Relaxed structures from a DFT study of these cases:
- atomic Si on the Mo(111) surface; 1.9 Si atoms/nm²
- subsurface interstitial Si under the Mo(111) surface; 1.9 Si atoms/nm²

They can include metastable forms, forms that only their symmetry keeps from distorting, and reference structures, such as a clean host or a free molecule. Many lattices were held, and may come from another functional. Learned potentials proposed many of the starting structures, and made any amorphous part.

A slab (36 Mo and 1 Si atoms), relaxed in rev-vdW-DF2 with the first 9 atoms held:
37
Lattice="7.7127 0 0 -3.8564 6.6794 0 0 0 23.5" pbc="T T F"
Mo 2.571 0 5.5
Mo -1.286 2.227 5.5
Mo 2.571 4.453 5.5
Mo 5.142 0 6.409
Mo 1.286 2.227 6.409
Mo -2.571 4.453 6.409
Mo 0 0 7.318
Mo 3.856 2.227 7.318
Mo 0 4.453 7.318
Mo 2.571 0 8.073
Mo -1.285 2.226 8.073
Mo 2.571 4.453 8.065
Mo 5.14 0.003 9.062
Mo 1.284 2.224 9.062
Mo -2.568 4.453 9.062
Mo 0 0 9.959
Mo 3.856 2.226 9.959
Mo 0 4.453 9.959
Mo 2.571 0 10.897
Mo -1.285 2.227 10.897
Mo 2.571 4.453 10.856
Mo 5.135 0.012 11.803
Mo 1.279 2.215 11.803
Mo -2.558 4.453 11.803
Mo 0.016 0.028 12.727
Mo 3.872 2.199 12.726
Mo -0.032 4.453 12.726
Mo 2.571 4.453 13.479
Mo 2.571 0 13.696
Mo -1.286 2.226 13.696
Mo 1.315 2.278 14.487
Mo 5.082 4.453 14.487
Mo 1.315 6.628 14.487
Mo 0.002 0.004 15.211
Mo 3.858 2.222 15.211
Mo -0.005 4.453 15.211
Si 2.57 4.452 15.992

A slab (36 Mo and 1 Si atoms), relaxed in rev-vdW-DF2 with the first 9 atoms held:
37
Lattice="7.7127 0 0 -3.8564 6.6794 0 0 0 23.5" pbc="T T F"
Mo 2.571 0 5.5
Mo -1.286 2.227 5.5
Mo 2.571 4.453 5.5
Mo 5.142 0 6.409
Mo 1.286 2.227 6.409
Mo -2.571 4.453 6.409
Mo 0 0 7.318
Mo 3.856 2.227 7.318
Mo 0 4.453 7.318
Mo 2.571 0 8.08
Mo -1.285 2.226 8.083
Mo 2.571 4.453 8.083
Mo 5.145 0 9.051
Mo 1.284 2.229 9.051
Mo 5.14 4.45 9.051
Mo 7.697 0 9.967
Mo 3.864 2.24 9.967
Mo 0.008 4.439 9.967
Mo 2.571 0 10.829
Mo -1.285 2.226 10.884
Mo 2.571 4.453 10.884
Mo 5.122 0 11.809
Mo 1.296 2.209 11.809
Mo -2.56 4.471 11.809
Mo 7.663 0 12.716
Mo 3.882 2.27 12.715
Mo 0.026 4.409 12.716
Si 2.573 0 13.349
Mo -1.284 2.227 13.678
Mo 2.572 4.454 13.678
Mo 5.089 0 14.435
Mo 1.313 2.18 14.435
Mo -2.543 4.5 14.435
Mo 7.614 0.001 15.218
Mo 3.904 2.308 15.215
Mo 0.05 4.368 15.218
Mo -1.287 6.675 15.739

A slab (36 Mo and 1 Si atoms), relaxed in rev-vdW-DF2 with the first 9 atoms held:
37
Lattice="7.7127 0 0 -3.8564 6.6794 0 0 0 23.5" pbc="T T F"
Mo 2.571 0 5.5
Mo -1.286 2.227 5.5
Mo 2.571 4.453 5.5
Mo 5.142 0 6.409
Mo 1.286 2.227 6.409
Mo -2.571 4.453 6.409
Mo 0 0 7.318
Mo 3.856 2.227 7.318
Mo 0 4.453 7.318
Mo 2.573 0.001 8.081
Mo -1.285 2.227 8.082
Mo 2.571 4.455 8.081
Mo 1.291 2.226 9.058
Mo -2.574 4.457 9.058
Mo 1.281 6.671 9.066
Mo 3.851 2.233 9.955
Mo 0.001 4.454 9.964
Mo -3.848 6.678 9.956
Mo -1.283 2.231 10.848
Mo 2.57 4.446 10.903
Mo -1.291 6.675 10.903
Mo 5.142 0 11.777
Mo 1.288 2.231 11.803
Mo -2.568 4.457 11.803
Mo 3.859 2.211 12.703
Mo 0.005 4.461 12.72
Mo 3.841 6.674 12.703
Mo 6.408 2.193 13.551
Mo 2.602 0.006 13.692
Mo 2.56 4.484 13.692
Mo 1.301 2.221 14.466
Mo 5.128 4.464 14.466
Si 1.279 6.67 14.507
Mo 0.048 0.033 15.213
Mo 3.86 2.284 15.213
Mo -0.043 4.379 15.21
Mo 6.358 2.108 15.95

A slab (36 Mo and 1 Si atoms), relaxed in rev-vdW-DF2 with the first 9 atoms held:
37
Lattice="7.7127 0 0 -3.8564 6.6794 0 0 0 23.5" pbc="T T F"
Mo 2.571 0 5.5
Mo -1.286 2.227 5.5
Mo 2.571 4.453 5.5
Mo 5.142 0 6.409
Mo 1.286 2.227 6.409
Mo -2.571 4.453 6.409
Mo 0 0 7.318
Mo 3.856 2.227 7.318
Mo 0 4.453 7.318
Mo 6.4 2.244 8.1
Mo 2.569 4.485 8.1
Mo -1.284 6.678 8.058
Mo 1.321 2.164 8.843
Mo 5.179 0.043 9.103
Mo 5.086 4.443 9.103
Mo -0.157 4.725 9.872
Mo 3.846 2.181 10.114
Mo -3.811 6.666 10.115
Si 0.849 2.983 10.94
Mo 6.344 2.121 11.036
Mo 2.705 4.473 11.036
Mo -1.266 6.646 11.088
Mo -2.495 4.364 12.015
Mo 1.324 6.569 12.014
Mo 1.528 1.806 12.675
Mo 4.041 2.089 13.005
Mo 0.095 4.288 12.978
Mo 3.884 6.451 13.006
Mo -1.121 2.053 14.007
Mo 2.639 4.223 14.007
Mo -1.172 6.482 14.121
Mo 5.235 4.271 14.699
Mo 1.396 6.507 14.699
Mo 1.387 2.05 15.065
Mo 4.103 2.051 15.479
Mo 0.057 4.354 15.454
Mo 3.884 6.377 15.48

A slab (36 Mo and 1 Si atoms), relaxed in rev-vdW-DF2 with the first 9 atoms held:
37
Lattice="7.7127 0 0 -3.8564 6.6794 0 0 0 23.5" pbc="T T F"
Mo 2.571 0 5.5
Mo -1.286 2.227 5.5
Mo 2.571 4.453 5.5
Mo 5.142 0 6.409
Mo 1.286 2.227 6.409
Mo -2.571 4.453 6.409
Mo 0 0 7.318
Mo 3.856 2.227 7.318
Mo 0 4.453 7.318
Mo 2.571 0 8.075
Mo -1.285 2.226 8.07
Mo 2.571 4.453 8.075
Mo 5.148 0.012 9.067
Mo 1.272 2.227 9.067
Mo -2.564 4.441 9.067
Mo 3.843 2.227 9.953
Mo 0.006 4.464 9.953
Mo -3.85 6.668 9.953
Si -1.286 2.227 10.794
Mo 2.571 0 10.877
Mo 2.571 4.453 10.877
Mo 1.299 2.227 11.792
Mo -2.578 4.465 11.792
Mo 1.278 6.667 11.792
Mo -0.003 0.006 12.679
Mo 3.863 2.227 12.679
Mo -0.003 4.448 12.679
Mo -1.286 2.227 13.538
Mo 2.571 0 13.684
Mo 2.571 4.453 13.684
Mo 1.312 2.227 14.432
Mo -2.584 4.476 14.432
Mo 1.272 6.657 14.432
Mo -0.018 0.031 15.202
Mo 3.891 2.227 15.202
Mo -0.018 4.423 15.202
Mo -1.286 2.227 15.958

A slab (36 Mo and 1 Si atoms), relaxed in rev-vdW-DF2 with the first 9 atoms held:
37
Lattice="7.7127 0 0 -3.8564 6.6794 0 0 0 23.5" pbc="T T F"
Mo 2.571 0 5.5
Mo -1.286 2.227 5.5
Mo 2.571 4.453 5.5
Mo 5.142 0 6.409
Mo 1.286 2.227 6.409
Mo -2.571 4.453 6.409
Mo 0 0 7.318
Mo 3.856 2.227 7.318
Mo 0 4.453 7.318
Mo 2.572 0.002 8.09
Mo 6.425 2.227 8.083
Mo 2.573 4.452 8.083
Mo 5.147 0 9.062
Mo 1.283 2.231 9.062
Mo 5.135 4.441 9.058
Mo 7.704 0.001 9.965
Mo 3.856 2.226 9.966
Mo 0.005 4.445 9.965
Mo -1.297 6.659 10.842
Mo -1.275 2.222 10.911
Mo 2.562 4.46 10.911
Mo 1.269 2.222 11.811
Mo -2.566 4.461 11.798
Mo 1.29 6.663 11.811
Mo 3.86 2.232 12.626
Mo 0.004 4.438 12.742
Mo 3.841 6.675 12.742
Mo 2.589 0.031 13.526
Mo 6.372 2.208 13.703
Mo 2.583 4.396 13.703
Mo 5.13 0.01 14.492
Mo 1.301 2.221 14.492
Mo -2.555 4.48 14.478
Si 3.92 2.334 15.225
Mo -0.051 4.499 15.239
Mo -3.791 6.659 15.239
Mo 2.654 0.141 15.944
